Relaxed surfaces of ZnNiCu (P4mm)

Miller indices refer to the conventional cell with roughly a = 3.6 Å, c = 10.6 Å. A slab's termination, or an adsorbate's site, needn't be the most stable one. Unless it was free, the lattice is the bulk crystal's, which may come from another functional.

A (001) slab (4 Cu, 4 Ni and 4 Zn atoms), relaxed in RPBE with the first 4 atoms held:
12
Lattice="3.7071 0 0 0 3.7071 0 0 0 23.1627" pbc="T T F"
Zn 0 0 10.573
Ni 1.854 1.854 10.586
Cu 1.854 0 12.415
Cu 0 1.854 12.415
Zn 0 0 7.138
Zn 1.854 1.854 7.166
Ni 1.854 0 8.845
Ni 0 1.854 8.845
Zn 0 0 14.229
Ni 1.854 1.854 14.284
Cu 1.854 0 16.015
Cu 0 1.854 16.015

A (001) slab with C added as an adsorbate (1 C, 8 Cu, 8 Ni and 8 Zn atoms), relaxed in RPBE with the first 16 atoms held:
25
Lattice="3.7071 3.7071 0 -3.7071 3.7071 0 0 0 23.1627" pbc="T T F"
Zn 0 0 5.888
Zn -1.854 1.854 5.916
Zn 1.854 1.854 5.916
Zn 0 3.707 5.888
Ni 0 1.854 7.595
Ni -1.854 3.707 7.595
Ni 1.854 3.707 7.595
Ni 0 5.561 7.595
Zn 0 0 9.323
Ni -1.854 1.854 9.336
Ni 1.854 1.854 9.336
Zn 0 3.707 9.323
Cu 0 1.854 11.165
Cu -1.854 3.707 11.165
Cu 1.854 3.707 11.165
Cu 0 5.561 11.165
Zn 0 0 12.987
Ni -1.854 1.853 13.047
Ni 1.853 1.853 13.042
Zn 0 3.707 12.987
Cu 0.071 1.853 14.875
Cu 1.853 3.636 14.875
Cu -1.854 3.778 14.875
Cu -0.071 5.56 14.875
C -1.854 1.853 14.991

A (001) slab with O added as an adsorbate (8 Cu, 8 Ni, 1 O and 8 Zn atoms), relaxed in RPBE with the first 16 atoms held:
25
Lattice="3.7071 3.7071 0 -3.7071 3.7071 0 0 0 23.1627" pbc="T T F"
Zn 0 0 5.888
Zn -1.854 1.854 5.916
Zn 1.854 1.854 5.916
Zn 0 3.707 5.888
Ni 0 1.854 7.595
Ni -1.854 3.707 7.595
Ni 1.854 3.707 7.595
Ni 0 5.561 7.595
Zn 0 0 9.323
Ni -1.854 1.854 9.336
Ni 1.854 1.854 9.336
Zn 0 3.707 9.323
Cu 0 1.854 11.165
Cu -1.854 3.707 11.165
Cu 1.854 3.707 11.165
Cu 0 5.561 11.165
Ni 1.854 1.854 12.897
Zn 0 0 13.004
Zn 0 3.707 13.004
Ni -1.854 1.854 13.126
Cu 0.002 1.854 14.833
Cu -1.854 3.709 14.833
Cu 1.854 3.705 14.833
Cu -0.002 5.561 14.833
O 1.854 1.854 15.66

A (001) slab with O added as an adsorbate (8 Cu, 8 Ni, 1 O and 8 Zn atoms), relaxed in RPBE with the first 16 atoms held:
25
Lattice="3.7071 3.7071 0 -3.7071 3.7071 0 0 0 23.1627" pbc="T T F"
Cu 0 1.854 5.898
Cu -1.854 3.707 5.898
Cu 1.854 3.707 5.898
Cu 0 5.561 5.898
Ni -1.854 1.854 7.629
Ni 1.854 1.854 7.629
Zn 0 0 7.684
Zn 0 3.707 7.684
Cu 0 1.854 9.498
Cu -1.854 3.707 9.498
Cu 1.854 3.707 9.498
Cu 0 5.561 9.498
Zn 0 0 11.34
Ni -1.854 1.854 11.327
Ni 1.854 1.854 11.327
Zn 0 3.707 11.34
Ni 0 1.854 12.959
Ni -1.854 3.707 13.095
Ni 1.854 3.707 13.095
Ni 0 5.561 13.181
Zn 0 0.006 14.836
Zn -1.838 1.854 14.804
Zn 1.838 1.854 14.804
Zn 0 3.701 14.836
O 0 1.854 15.841
